Relaxed structures from a DFT study of these cases:
- methoxo(methyl)bis(methylcyclopentadienyl)hafnium adsorbed on a full inhibitor layer of butylphosphonic acid (bound by BuPO3H2 + OH* → PC4H10O3* + H2O; 3.3 per nm²) on amorphous HfO2 with 6.7 OH per nm²
- the reaction [C4H10O3P]H* + Hf(MeCp)2Me(OMe) → [C4H10O3P]Hf(MeCp)2(OMe)* + CH4 (Hf(MeCp)2Me(OMe) = methoxo(methyl)bis(methylcyclopentadienyl)hafnium) at a full inhibitor layer of butylphosphonic acid (bound by BuPO3H2 + OH* → PC4H10O3* + H2O; 3.3 per nm²) on amorphous HfO2 with 6.7 OH per nm²
- the reaction O-H* + Hf(MeCp)2Me(OMe) → O-Hf(MeCp)2(OMe)* + CH4 (Hf(MeCp)2Me(OMe) = methoxo(methyl)bis(methylcyclopentadienyl)hafnium) at a full inhibitor layer of butylphosphonic acid (bound by BuPO3H2 + OH* → PC4H10O3* + H2O; 3.3 per nm²) on amorphous HfO2 with 6.7 OH per nm²
- the reaction O-H* + Hf(MeCp)2Me(OMe) → O-Hf(MeCp)2Me* + MeOH (Hf(MeCp)2Me(OMe) = methoxo(methyl)bis(methylcyclopentadienyl)hafnium) at a full inhibitor layer of butylphosphonic acid (bound by BuPO3H2 + OH* → PC4H10O3* + H2O; 3.3 per nm²) on amorphous HfO2 with 6.7 OH per nm²
- methoxo(methyl)bis(methylcyclopentadienyl)hafnium adsorbed on a full inhibitor layer of butylphosphonic acid (bound by BuPO3H2 + OH* → PC4H10O3* + H2O; 3.3 per nm²), less one molecule per cell, on amorphous HfO2 with 6.7 OH per nm²
- the reaction O-H* + Hf(MeCp)2Me(OMe) → O-Hf(MeCp)2(OMe)* + CH4 (Hf(MeCp)2Me(OMe) = methoxo(methyl)bis(methylcyclopentadienyl)hafnium) at a full inhibitor layer of butylphosphonic acid (bound by BuPO3H2 + OH* → PC4H10O3* + H2O; 3.3 per nm²), less one molecule per cell, on amorphous HfO2 with 6.7 OH per nm²
- the reaction O-H* + Hf(MeCp)2Me(OMe) → O-Hf(MeCp)2Me* + MeOH (Hf(MeCp)2Me(OMe) = methoxo(methyl)bis(methylcyclopentadienyl)hafnium) at a full inhibitor layer of butylphosphonic acid (bound by BuPO3H2 + OH* → PC4H10O3* + H2O; 3.3 per nm²), less one molecule per cell, on amorphous HfO2 with 6.7 OH per nm²
- the reaction [C4H9O3P]H* + Hf(MeCp)2Me(OMe) → [C4H9O3P]Hf(MeCp)2(OMe)* + CH4 (Hf(MeCp)2Me(OMe) = methoxo(methyl)bis(methylcyclopentadienyl)hafnium) at a full inhibitor layer of butylphosphonic acid (bound by BuPO3H2 + OH* → PC4H10O3* + H2O; 3.3 per nm²), less one molecule per cell, on amorphous HfO2 with 6.7 OH per nm²

They can include metastable forms and reference structures, such as a clean host or a free molecule. Learned potentials proposed many of the starting structures, and made any amorphous part.

A slab (C26H61Hf29O70P3), relaxed in r2SCAN+rVV10 with the first 49 atoms held:
189
Lattice="11.0452 0 0 -0.3012 10.8186 0 0 0 32.5" pbc="T T F"
H 3.936 6.808 6
O 4.147 7.473 6.655
H 0.503 1.544 7.021
H 2.618 3.776 7.005
O 1.034 0.885 7.479
O 1.971 3.436 7.627
H 6.892 8.544 7.691
O 1.544 9.102 7.869
O 9.528 8.735 8.066
Hf 3.057 7.979 8.209
H 4.377 10.627 8.22
O 2.018 6.307 8.3
O 4.565 9.685 8.312
O 6.901 8.257 8.61
Hf -0.088 9.996 8.559
O 10.165 4.413 8.75
Hf 2.333 1.742 8.914
O 4.261 1.958 8.916
Hf 1.026 4.792 8.981
H 6.879 6.044 8.958
O 9.872 0.572 9.287
O 6.962 5.309 9.578
O 7.571 2.533 9.751
Hf 8.725 8.243 9.782
O 1.72 0.124 9.932
Hf 5.617 9.168 10.042
O 1.548 3.061 10.13
Hf 8.717 4.309 10.109
O 3.958 7.954 10.117
Hf 5.618 2.347 10.356
O 9.403 6.454 10.389
O 10.53 9.066 10.431
O 5.564 0.263 10.567
Hf 8.797 1.012 10.78
O 7.66 9.826 10.836
O 0.983 5.385 10.872
O 5.046 4.194 10.951
O 6.887 7.56 10.973
O 9.74 2.813 11.216
Hf 6.206 5.764 11.69
O 1.466 8.172 11.661
Hf 0.733 10.249 11.7
Hf -0.152 6.857 11.828
Hf 0.517 3.438 11.92
O 7.726 4.499 11.956
O 4.279 2.079 12.061
O 6.846 1.814 12.203
Hf 3.387 7.977 12.179
O 5.192 9.052 12.168
O 9.938 0.155 12.258
O 0.976 1.453 12.306
O 4.199 6.096 12.362
O 2.814 10.153 12.566
Hf 5.157 0.304 12.678
O 10.358 5.029 12.652
Hf 7.392 8.708 12.738
Hf 4.028 4.011 12.774
O 9.391 8.089 12.792
O 2.14 3.774 13.191
O 6.754 6.862 13.37
O 6.691 10.44 13.53
Hf 7.444 3.066 13.649
O 0.434 9.88 13.693
O 0.393 6.875 13.927
Hf 10.803 1.044 13.951
O 5.638 4.13 13.98
O -0.007 3.105 14.191
O 3.106 8.066 14.24
O 8.869 1.732 14.252
O 8.223 4.818 14.501
O 4.403 0.249 14.562
Hf 10.239 5.062 14.694
Hf 2.247 10.089 14.732
Hf 10.177 8.544 14.754
O 7.904 8.698 14.896
O 1.613 1.128 15.023
O 3.289 5.169 15.028
O 6.543 1.798 15.059
H 4.804 7.173 15.099
Hf 7.911 0.139 15.195
Hf 7.466 6.587 15.221
Hf 1.859 3.291 15.254
Hf 1.936 6.816 15.367
O 9.643 10.498 15.393
O 9.48 6.796 15.636
O 3.788 2.782 15.678
O 5.391 6.69 15.701
O 0.916 5.072 15.773
O 0.96 8.626 15.788
Hf 4.952 4.577 16.055
Hf 4.994 1.211 16.29
O 9.628 3.919 16.512
H 10.15 0.81 16.711
O 6.905 5.259 16.74
O 3.177 10.248 16.692
O 6.358 10.722 16.807
H 7.542 4.553 16.926
O 0.801 2.797 17.103
O 9.674 1.483 17.253
O 5.783 2.954 17.257
O 2.559 6.97 17.314
P 10.353 2.929 17.395
H 6.425 10.32 17.73
H 1.345 0.735 17.877
O 4.019 4.963 17.859
H 8.893 9.793 18.005
H 5.447 3.001 18.16
P 3.127 10.559 18.227
O 4.288 1.023 18.278
H 7.81 7.32 18.282
P 3.226 6.149 18.409
C 1.758 0.134 18.691
H 7.858 3.078 18.663
H 8.42 4.738 18.734
H 0.91 10.007 18.723
C 9.098 9.081 18.789
C 8.533 7.792 18.933
H 1.592 4.594 19.012
C 9.965 3.311 19.105
H 3.968 8.065 19.122
O 3.685 9.473 19.108
C 8.509 3.762 19.218
O 4.188 7.056 19.214
O 6.357 9.813 19.288
H 5.383 9.786 19.373
H 10.633 4.096 19.464
C 1.964 5.501 19.5
H 1.141 6.226 19.511
H 10.142 2.414 19.703
H 2.279 1.823 19.915
C 9.919 9.321 19.912
C 1.679 0.911 20.011
H 5.918 4.075 20.046
C 9.017 7.248 20.139
H 10.426 10.244 20.119
H 0.649 1.251 20.158
H 6.753 5.6 20.205
H 6.116 1.624 20.55
H 4.466 2.283 20.503
H 8.782 6.273 20.53
C 7.988 3.874 20.644
C 6.654 4.607 20.649
C 9.872 8.193 20.766
Hf 7.577 9.271 20.765
H 3.315 4.548 20.903
C 2.443 5.213 20.922
C 5.212 1.801 21.13
H 7.881 2.874 21.075
H 5.404 7.07 21.092
H 2.817 10.544 21.069
C 2.123 0.131 21.245
O 8.489 0.239 21.349
H 8.72 4.399 21.273
H 1.123 3.586 21.415
H 2.787 6.147 21.379
H 1.176 10.075 21.371
H 4.827 0.842 21.46
H 6.239 4.72 21.653
H 0.427 5.174 21.667
H 4.532 9.496 21.74
C 1.349 4.592 21.785
H 0.614 7.677 21.842
C 5.895 7.743 21.775
H 10.449 0.319 21.999
H 5.435 2.422 21.995
C 10.626 7.979 22.042
C 5.433 9.041 22.123
C 9.453 0.717 22.231
H 9.516 1.812 22.179
H 2.819 1.81 22.416
C 2.124 0.974 22.511
H 7.677 6.61 22.472
C 7.091 7.514 22.487
H 10.166 7.19 22.64
H 1.137 1.395 22.721
H 10.669 8.882 22.654
H 6.92 0.914 23.118
C 6.325 9.608 23.058
C 7.375 8.675 23.247
H 9.231 0.446 23.274
C 1.734 4.536 23.256
H 2.427 0.386 23.381
H 2.673 3.995 23.395
C 6.502 0.114 23.732
H 1.874 5.543 23.659
H 5.455 0.356 23.92
H 0.971 4.036 23.855
H 8.222 8.813 23.905
H 7.027 0.109 24.689

A slab (C25H57Hf29O70P3), relaxed in r2SCAN+rVV10 with the first 49 atoms held:
184
Lattice="11.0452 0 0 -0.3012 10.8186 0 0 0 32.5" pbc="T T F"
H 3.936 6.808 6
O 4.147 7.473 6.655
H 0.503 1.544 7.021
H 2.618 3.776 7.005
O 1.034 0.885 7.479
O 1.971 3.436 7.627
H 6.892 8.544 7.691
O 1.544 9.102 7.869
O 9.528 8.735 8.066
Hf 3.057 7.979 8.209
H 4.377 10.627 8.22
O 2.018 6.307 8.3
O 4.565 9.685 8.312
O 6.901 8.257 8.61
Hf -0.088 9.996 8.559
O 10.165 4.413 8.75
Hf 2.333 1.742 8.914
O 4.261 1.958 8.916
Hf 1.026 4.792 8.981
H 6.879 6.044 8.958
O 9.872 0.572 9.287
O 6.962 5.309 9.578
O 7.571 2.533 9.751
Hf 8.725 8.243 9.782
O 1.72 0.124 9.932
Hf 5.617 9.168 10.042
O 1.548 3.061 10.13
Hf 8.717 4.309 10.109
O 3.958 7.954 10.117
Hf 5.618 2.347 10.356
O 9.403 6.454 10.389
O 10.53 9.066 10.431
O 5.564 0.263 10.567
Hf 8.797 1.012 10.78
O 7.66 9.826 10.836
O 0.983 5.385 10.872
O 5.046 4.194 10.951
O 6.887 7.56 10.973
O 9.74 2.813 11.216
Hf 6.206 5.764 11.69
O 1.466 8.172 11.661
Hf 0.733 10.249 11.7
Hf -0.152 6.857 11.828
Hf 0.517 3.438 11.92
O 7.726 4.499 11.956
O 4.279 2.079 12.061
O 6.846 1.814 12.203
Hf 3.387 7.977 12.179
O 5.192 9.052 12.168
O 9.94 0.153 12.255
O 0.977 1.453 12.306
O 4.196 6.096 12.358
O 10.359 5.028 12.648
O 2.814 10.153 12.566
Hf 5.16 0.306 12.679
Hf 7.389 8.707 12.744
Hf 4.023 4.011 12.77
O 9.392 8.087 12.79
O 2.136 3.773 13.2
O 6.751 6.862 13.38
O 6.686 10.442 13.54
Hf 7.439 3.071 13.647
O 0.434 9.877 13.69
Hf 10.797 1.041 13.945
O 0.401 6.87 13.926
O 5.63 4.135 13.974
O 8.863 1.73 14.245
O -0.016 3.101 14.188
O 3.103 8.068 14.245
O 8.227 4.825 14.48
O 4.401 0.252 14.562
Hf 10.237 5.06 14.687
Hf 10.175 8.541 14.75
Hf 2.246 10.086 14.725
O 7.907 8.702 14.887
O 1.605 1.128 15.022
O 3.288 5.186 15.036
O 6.532 1.808 15.055
H 4.815 7.191 15.144
Hf 7.91 0.153 15.202
Hf 7.473 6.587 15.233
Hf 1.842 3.281 15.255
Hf 1.932 6.811 15.371
O 9.643 10.493 15.383
O 9.489 6.791 15.622
O 3.774 2.785 15.676
O 5.404 6.7 15.738
O 0.908 5.062 15.778
O 0.96 8.627 15.791
Hf 4.947 4.573 16.051
Hf 4.982 1.217 16.291
O 9.586 3.914 16.509
H 10.134 0.785 16.668
O 6.912 5.188 16.683
O 3.168 10.27 16.683
H 7.566 4.49 16.838
O 6.362 10.752 16.824
O 0.752 2.779 17.101
O 9.631 1.457 17.189
O 5.756 2.948 17.262
O 2.517 6.94 17.341
P 10.3 2.904 17.378
H 7.237 8.458 17.478
H 6.47 10.52 17.805
H 1.306 0.668 17.898
O 4.051 4.983 17.872
H 5.443 3.01 18.172
C 7.936 8.072 18.209
H 9.597 9.565 18.154
P 3.128 10.547 18.224
O 4.28 1.017 18.298
P 3.159 6.091 18.432
C 9.164 8.67 18.581
C 1.758 0.106 18.719
H 7.908 2.39 18.728
H 7.959 4.142 18.784
H 0.923 9.978 18.808
H 1.71 4.317 18.988
H 6.831 6.336 19.027
C 9.876 3.224 19.09
C 7.697 6.977 19.063
O 3.722 9.445 19.058
H 3.871 8.024 19.166
C 8.351 3.239 19.257
H 0.957 5.881 19.251
O 4.01 7.009 19.346
H 10.309 4.181 19.389
C 1.875 5.309 19.419
H 5.455 10.083 19.418
O 6.422 10.199 19.381
H 10.33 2.438 19.699
C 9.717 7.918 19.654
H 0.821 8.014 19.747
H 2.045 1.95 19.773
C 8.803 6.88 19.947
C 1.701 0.936 20.008
H 0.653 1.018 20.308
H 5.876 2.477 20.276
H 6.012 4.243 20.283
C -0.053 8.19 20.38
Hf 7.589 9.033 20.531
C 7.872 3.2 20.703
H 8.935 6.134 20.716
H -0.013 9.23 20.708
C 6.354 3.326 20.776
H 3.555 0.285 20.888
C 2.183 5.23 20.915
H 3.089 4.635 21.081
O 8.895 10.385 21.095
C 2.511 0.404 21.188
H 8.184 2.255 21.16
H 5.723 6.588 21.235
H 4.496 8.957 21.19
H 8.347 4.002 21.281
H 2.409 6.233 21.29
H 0.039 7.553 21.262
H 0.86 3.601 21.4
H 0.108 5.179 21.463
H 1.862 10.22 21.459
C 1.027 4.636 21.713
C 5.398 8.724 21.737
H 10.162 1.228 21.805
H 5.994 3.348 21.807
C 6.054 7.474 21.753
H 5.562 0.681 21.922
C 9.802 0.249 22.142
H 2.897 2.301 22.148
C 2.445 1.335 22.389
C 6.14 9.641 22.525
H 10.367 10.515 22.532
C 7.211 7.607 22.562
H 1.415 1.522 22.701
C 6.082 0.25 22.778
H 7.924 6.83 22.791
H 9.115 0.428 22.98
H 6.964 0.862 22.974
C 7.253 8.935 23.042
H 2.983 0.923 23.245
C 1.263 4.698 23.215
H 2.178 4.17 23.492
H 1.369 5.733 23.55
H 5.422 0.338 23.646
H 8.02 9.347 23.68
H 0.439 4.248 23.77

A slab (C12H41Hf28O69P3), relaxed in r2SCAN+rVV10 with the first 49 atoms held:
153
Lattice="11.0452 0 0 -0.3012 10.8186 0 0 0 32.5" pbc="T T F"
H 3.936 6.808 6
O 4.147 7.473 6.655
H 0.503 1.544 7.021
H 2.618 3.776 7.005
O 1.034 0.885 7.479
O 1.971 3.436 7.627
H 6.892 8.544 7.691
O 1.544 9.102 7.869
O 9.528 8.735 8.066
Hf 3.057 7.979 8.209
H 4.377 10.627 8.22
O 2.018 6.307 8.3
O 4.565 9.685 8.312
O 6.901 8.257 8.61
Hf -0.088 9.996 8.559
O 10.165 4.413 8.75
Hf 2.333 1.742 8.914
O 4.261 1.958 8.916
Hf 1.026 4.792 8.981
H 6.879 6.044 8.958
O 9.872 0.572 9.287
O 6.962 5.309 9.578
O 7.571 2.533 9.751
Hf 8.725 8.243 9.782
O 1.72 0.124 9.932
Hf 5.617 9.168 10.042
O 1.548 3.061 10.13
Hf 8.717 4.309 10.109
O 3.958 7.954 10.117
Hf 5.618 2.347 10.356
O 9.403 6.454 10.389
O 10.53 9.066 10.431
O 5.564 0.263 10.567
Hf 8.797 1.012 10.78
O 7.66 9.826 10.836
O 0.983 5.385 10.872
O 5.046 4.194 10.951
O 6.887 7.56 10.973
O 9.74 2.813 11.216
Hf 6.206 5.764 11.69
O 1.466 8.172 11.661
Hf 0.733 10.249 11.7
Hf -0.152 6.857 11.828
Hf 0.517 3.438 11.92
O 7.726 4.499 11.956
O 4.279 2.079 12.061
O 6.846 1.814 12.203
Hf 3.387 7.977 12.179
O 5.192 9.052 12.168
O 9.935 0.156 12.271
O 0.977 1.449 12.305
O 4.208 6.098 12.368
O 2.814 10.147 12.573
Hf 5.156 0.304 12.671
O 10.359 5.027 12.654
Hf 7.396 8.7 12.735
Hf 4.021 4.011 12.762
O 9.402 8.086 12.77
O 2.136 3.761 13.169
O 6.768 6.868 13.396
O 6.69 10.455 13.501
Hf 7.451 3.091 13.644
O 0.434 9.875 13.691
O 0.382 6.877 13.935
Hf 10.818 1.051 13.959
O 5.634 4.088 13.955
O 8.874 1.748 14.238
O 0.002 3.111 14.198
O 3.103 8.039 14.231
O 8.223 4.838 14.51
O 4.409 0.243 14.568
Hf 10.229 5.078 14.696
Hf 10.171 8.549 14.731
Hf 2.251 10.077 14.715
O 7.945 8.747 14.835
O 1.642 1.106 15.008
O 3.27 5.094 15.016
H 4.767 6.99 14.958
Hf 7.93 0.147 15.143
O 6.568 1.808 15.134
Hf 1.871 3.307 15.242
Hf 7.441 6.626 15.304
Hf 1.946 6.807 15.388
O 9.661 10.529 15.421
O 5.338 6.577 15.623
O 3.791 2.729 15.684
O 9.478 6.823 15.666
O 0.91 5.083 15.784
O 0.964 8.618 15.787
Hf 4.962 4.485 16.042
Hf 4.987 1.178 16.307
O 9.646 3.921 16.525
O 6.903 5.121 16.687
O 3.226 10.145 16.703
O 6.318 10.6 16.727
H 10.094 0.85 16.782
H 7.556 4.42 16.826
O 0.834 2.761 17.047
H 6.321 9.695 17.08
O 5.747 2.875 17.336
O 2.651 7.008 17.295
O 7.029 7.808 17.3
O 9.689 1.528 17.376
P 10.41 2.956 17.405
H 1.133 0.299 17.729
O 4.117 5.029 17.829
H 6.191 7.496 17.757
H 7.739 7.732 17.951
H 9.793 9.653 18.077
H 5.354 2.965 18.212
H 0.983 8.571 18.215
P 3.04 10.525 18.203
O 4.09 1.038 18.283
P 3.619 6.397 18.32
H 9.821 7.238 18.608
O 4.771 7.357 18.618
C 1.302 10.664 18.606
H 8.429 4.62 18.794
H 4.176 8.623 18.878
C 0.68 9.311 18.96
C 10.205 9.335 19.042
C 10.215 3.47 19.109
H 8.118 2.948 19.206
H 10.85 4.352 19.243
O 3.644 9.488 19.166
H 1.503 0.566 19.424
C 8.76 3.803 19.443
C 9.656 7.961 19.415
H 1.782 5.533 19.499
H 8.588 7.999 19.658
H 10.609 2.68 19.757
C 2.674 6.088 19.811
H 9.879 10.083 19.773
H 1.086 8.981 19.921
H 2.337 7.057 20.19
H 10.154 7.569 20.306
H 3.815 4.379 20.449
H 6.783 5.412 20.486
C 8.549 4.219 20.892
C 3.443 5.316 20.878
H 6.433 3.755 20.967
H 9.206 5.065 21.124
C 7.098 4.602 21.151
H 4.324 5.89 21.18
H 8.849 3.404 21.559
H 1.708 4.435 21.789
C 2.59 5.005 22.102
H 6.94 4.93 22.18
H 2.214 5.941 22.529
H 3.725 3.278 22.755
C 3.36 4.225 23.159
H 4.228 4.791 23.505
H 2.74 4.002 24.028

A slab (C26H61Hf29O70P3), relaxed in r2SCAN+rVV10 with the first 49 atoms held:
189
Lattice="11.0452 0 0 -0.3012 10.8186 0 0 0 32.5" pbc="T T F"
H 3.936 6.808 6
O 4.147 7.473 6.655
H 0.503 1.544 7.021
H 2.618 3.776 7.005
O 1.034 0.885 7.479
O 1.971 3.436 7.627
H 6.892 8.544 7.691
O 1.544 9.102 7.869
O 9.528 8.735 8.066
Hf 3.057 7.979 8.209
H 4.377 10.627 8.22
O 2.018 6.307 8.3
O 4.565 9.685 8.312
O 6.901 8.257 8.61
Hf -0.088 9.996 8.559
O 10.165 4.413 8.75
Hf 2.333 1.742 8.914
O 4.261 1.958 8.916
Hf 1.026 4.792 8.981
H 6.879 6.044 8.958
O 9.872 0.572 9.287
O 6.962 5.309 9.578
O 7.571 2.533 9.751
Hf 8.725 8.243 9.782
O 1.72 0.124 9.932
Hf 5.617 9.168 10.042
O 1.548 3.061 10.13
Hf 8.717 4.309 10.109
O 3.958 7.954 10.117
Hf 5.618 2.347 10.356
O 9.403 6.454 10.389
O 10.53 9.066 10.431
O 5.564 0.263 10.567
Hf 8.797 1.012 10.78
O 7.66 9.826 10.836
O 0.983 5.385 10.872
O 5.046 4.194 10.951
O 6.887 7.56 10.973
O 9.74 2.813 11.216
Hf 6.206 5.764 11.69
O 1.466 8.172 11.661
Hf 0.733 10.249 11.7
Hf -0.152 6.857 11.828
Hf 0.517 3.438 11.92
O 7.726 4.499 11.956
O 4.279 2.079 12.061
O 6.846 1.814 12.203
Hf 3.387 7.977 12.179
O 5.192 9.052 12.168
O 9.929 0.158 12.279
O 0.973 1.447 12.31
O 4.207 6.101 12.362
O 2.808 10.149 12.568
Hf 5.155 0.306 12.662
O 10.364 5.025 12.658
Hf 7.397 8.701 12.737
Hf 4.019 4.015 12.771
O 9.404 8.087 12.77
O 2.13 3.753 13.162
O 6.773 6.87 13.396
O 6.688 10.46 13.501
Hf 7.456 3.101 13.638
O 0.432 9.876 13.693
O 5.653 4.106 13.934
O 0.384 6.878 13.937
Hf 10.819 1.051 13.967
O 8.874 1.753 14.244
O 0.008 3.114 14.214
O 3.109 8.048 14.223
O 8.244 4.838 14.51
O 4.408 0.213 14.564
Hf 10.246 5.091 14.701
Hf 10.171 8.545 14.73
Hf 2.249 10.061 14.71
O 7.949 8.752 14.833
H 4.77 6.97 14.948
O 1.651 1.099 15.016
O 3.275 5.092 14.965
Hf 7.925 0.155 15.139
O 6.564 1.823 15.143
Hf 1.876 3.313 15.234
Hf 7.44 6.614 15.306
Hf 1.983 6.811 15.401
O 9.658 10.536 15.433
O 3.819 2.734 15.575
O 5.341 6.546 15.605
O 9.481 6.827 15.673
O 0.932 5.098 15.806
O 0.972 8.614 15.784
Hf 4.953 4.477 16.032
Hf 4.954 1.176 16.274
O 9.661 3.933 16.531
O 6.894 5.081 16.67
O 3.241 10.124 16.739
O 6.275 10.583 16.698
H 10.067 0.871 16.824
H 7.549 4.382 16.808
H 6.224 9.639 16.921
O 0.843 2.757 17.051
O 2.879 7.118 17.197
O 6.994 7.765 17.255
H 0.952 0.032 17.362
O 9.684 1.554 17.424
O 5.701 2.85 17.367
P 10.426 2.974 17.415
O 3.989 4.955 17.777
H 6.179 7.399 17.784
H 7.735 7.798 17.872
H 9.707 9.349 17.863
O 3.792 1.23 18.13
H 5.189 2.981 18.174
H 1.016 8.466 18.167
P 2.854 10.652 18.15
P 3.717 6.402 18.287
C 1.069 10.604 18.341
H 9.918 6.967 18.362
H 8.495 4.716 18.745
O 4.987 7.111 18.673
C 10.119 9.079 18.845
C 0.591 9.231 18.819
H 6.148 9.322 18.89
H 1.063 0.583 19.025
C 10.249 3.531 19.111
H 8.14 3.067 19.206
H 10.91 4.398 19.218
H 1.581 6.138 19.219
C 9.733 7.644 19.202
H 6.516 1.162 19.326
O 3.446 9.841 19.317
C 8.801 3.914 19.423
H 8.683 7.554 19.506
H 9.678 9.787 19.557
C 2.569 6.288 19.671
H 10.618 2.75 19.785
H 0.983 9.04 19.824
C 6.356 9.812 19.822
C 6.649 0.387 20.069
H 2.612 1.755 20.112
H 2.56 7.284 20.127
H 10.322 7.287 20.051
H 2.799 4.231 20.27
H 6.823 5.585 20.398
C 2.809 5.224 20.733
H 6.455 3.938 20.87
C 8.575 4.379 20.855
C 6.559 9.149 21.046
C 2.933 1.39 21.074
C 7.122 4.78 21.078
H 9.234 5.228 21.069
Hf 4.308 10.276 21.139
H 3.801 5.35 21.18
H 6.575 8.078 21.181
H 4.749 2.605 21.419
H 0.755 5.128 21.358
C 6.858 0.572 21.457
H 8.863 3.584 21.553
H 1.123 10.645 21.593
C 4.075 1.833 21.756
C 1.735 5.307 21.817
C 2.312 0.383 21.858
H 6.919 1.522 21.968
H 9.554 9.123 21.96
H 6.94 5.109 22.104
O 3.887 8.626 22.07
C 6.677 10.12 22.076
H 1.697 6.339 22.19
H 0.096 8.344 22.169
H 5.136 7.007 22.367
H 1.885 3.305 22.647
C 10.154 8.486 22.608
H 9.665 7.517 22.707
C 4.352 7.585 22.872
C 4.164 1.098 22.972
C 1.937 4.344 22.978
C 3.05 0.228 23.053
H 3.533 6.9 23.112
H 2.918 4.485 23.441
C 6.945 9.851 23.523
H 10.255 8.947 23.589
H 4.919 1.22 23.736
H 7.108 8.787 23.693
H 1.178 4.491 23.75
H 4.758 7.965 23.817
H 2.061 9.17 23.814
H 7.841 10.38 23.855
C 2.419 10.132 24.182
H 6.123 10.17 24.171
H 3.29 9.951 24.814
H 1.637 10.567 24.809

A slab (C25H57Hf29O70P3), relaxed in r2SCAN+rVV10 with the first 49 atoms held:
184
Lattice="11.0452 0 0 -0.3012 10.8186 0 0 0 32.5" pbc="T T F"
H 3.936 6.808 6
O 4.147 7.473 6.655
H 0.503 1.544 7.021
H 2.618 3.776 7.005
O 1.034 0.885 7.479
O 1.971 3.436 7.627
H 6.892 8.544 7.691
O 1.544 9.102 7.869
O 9.528 8.735 8.066
Hf 3.057 7.979 8.209
H 4.377 10.627 8.22
O 2.018 6.307 8.3
O 4.565 9.685 8.312
O 6.901 8.257 8.61
Hf -0.088 9.996 8.559
O 10.165 4.413 8.75
Hf 2.333 1.742 8.914
O 4.261 1.958 8.916
Hf 1.026 4.792 8.981
H 6.879 6.044 8.958
O 9.872 0.572 9.287
O 6.962 5.309 9.578
O 7.571 2.533 9.751
Hf 8.725 8.243 9.782
O 1.72 0.124 9.932
Hf 5.617 9.168 10.042
O 1.548 3.061 10.13
Hf 8.717 4.309 10.109
O 3.958 7.954 10.117
Hf 5.618 2.347 10.356
O 9.403 6.454 10.389
O 10.53 9.066 10.431
O 5.564 0.263 10.567
Hf 8.797 1.012 10.78
O 7.66 9.826 10.836
O 0.983 5.385 10.872
O 5.046 4.194 10.951
O 6.887 7.56 10.973
O 9.74 2.813 11.216
Hf 6.206 5.764 11.69
O 1.466 8.172 11.661
Hf 0.733 10.249 11.7
Hf -0.152 6.857 11.828
Hf 0.517 3.438 11.92
O 7.726 4.499 11.956
O 4.279 2.079 12.061
O 6.846 1.814 12.203
Hf 3.387 7.977 12.179
O 5.192 9.052 12.168
O 9.93 0.159 12.278
O 0.973 1.447 12.31
O 4.206 6.101 12.362
O 2.808 10.149 12.567
Hf 5.155 0.305 12.662
O 10.364 5.025 12.658
Hf 7.397 8.702 12.737
Hf 4.019 4.015 12.771
O 9.404 8.087 12.77
O 2.13 3.755 13.164
O 6.773 6.871 13.396
O 6.688 10.46 13.5
Hf 7.456 3.102 13.636
O 0.432 9.876 13.693
O 5.654 4.111 13.932
O 0.383 6.879 13.938
Hf 10.819 1.052 13.966
O 8.874 1.753 14.243
O 0.008 3.114 14.213
O 3.106 8.048 14.225
O 8.245 4.84 14.507
O 4.407 0.209 14.563
Hf 10.246 5.092 14.701
Hf 10.171 8.545 14.731
Hf 2.248 10.059 14.711
O 7.95 8.753 14.832
O 1.651 1.1 15.016
O 3.274 5.098 14.968
H 4.771 6.976 14.951
Hf 7.925 0.156 15.138
O 6.563 1.824 15.139
Hf 1.875 3.313 15.234
Hf 7.443 6.614 15.305
Hf 1.98 6.812 15.403
O 9.659 10.537 15.433
O 3.821 2.737 15.565
O 5.343 6.552 15.607
O 9.482 6.827 15.675
O 0.93 5.097 15.806
O 0.97 8.616 15.787
Hf 4.952 4.481 16.03
Hf 4.953 1.179 16.268
O 9.656 3.933 16.529
O 6.895 5.081 16.667
O 3.236 10.122 16.743
O 6.276 10.589 16.698
H 10.06 0.867 16.816
H 7.549 4.381 16.803
H 6.231 9.646 16.931
O 0.835 2.755 17.048
O 2.868 7.118 17.204
H 0.938 0.031 17.346
O 7.01 7.76 17.257
O 9.674 1.552 17.413
O 5.702 2.851 17.362
P 10.417 2.97 17.411
O 3.993 4.96 17.777
H 6.191 7.398 17.781
H 7.747 7.793 17.878
H 9.683 9.345 17.899
O 3.781 1.243 18.112
P 2.839 10.666 18.144
H 5.193 2.983 18.172
H 0.978 8.485 18.221
P 3.719 6.407 18.286
C 1.055 10.629 18.331
H 9.937 6.995 18.613
H 8.501 4.725 18.727
O 4.988 7.121 18.662
C 10.095 9.145 18.897
C 0.568 9.276 18.854
H 6.041 9.275 18.881
H 1.056 0.63 18.992
C 10.237 3.521 19.109
H 8.121 3.089 19.212
H 10.912 4.377 19.225
H 1.611 6.041 19.24
H 6.558 1.121 19.261
O 3.418 9.871 19.329
C 8.795 3.929 19.417
C 9.691 7.75 19.367
H 8.624 7.681 19.604
H 9.665 9.909 19.557
C 2.586 6.286 19.679
H 10.59 2.732 19.781
C 6.299 9.775 19.795
H 0.967 9.113 19.86
C 6.666 0.353 20.014
H 2.644 1.828 20.053
H 2.506 7.299 20.085
H 6.87 5.673 20.35
H 10.225 7.485 20.285
H 3.027 4.292 20.361
C 8.58 4.42 20.841
C 2.917 5.294 20.785
H 6.445 4.056 20.866
C 2.982 1.503 21.023
H 9.268 5.249 21.045
C 6.483 9.125 21.029
C 7.141 4.878 21.051
Hf 4.299 10.342 21.135
H 4.854 2.664 21.243
H 3.88 5.549 21.241
H 6.438 8.057 21.182
C 6.9 0.552 21.396
H 0.885 4.945 21.388
C 4.163 1.939 21.643
H 8.835 3.626 21.553
H 1.444 0.02 21.672
C 1.819 5.288 21.849
C 2.355 0.564 21.881
H 7.013 1.508 21.887
C 6.667 10.108 22.037
H 6.97 5.24 22.068
O 3.821 8.75 22.136
H 1.63 6.324 22.16
H 5.061 7.17 22.625
H 2.224 3.375 22.792
C 4.268 1.27 22.894
C 4.211 7.745 23.016
C 3.129 0.446 23.058
C 2.13 4.427 23.065
H 3.384 7.05 23.183
H 3.075 4.727 23.529
C 6.972 9.857 23.479
H 5.048 1.409 23.628
H 6.831 8.806 23.731
H 8.011 10.113 23.702
H 1.346 4.511 23.821
H 2.045 9.483 23.947
H 4.499 8.162 23.989
H 6.344 10.451 24.147
C 2.502 10.427 24.246
H 3.394 10.203 24.832
H 2.103 0.133 24.901
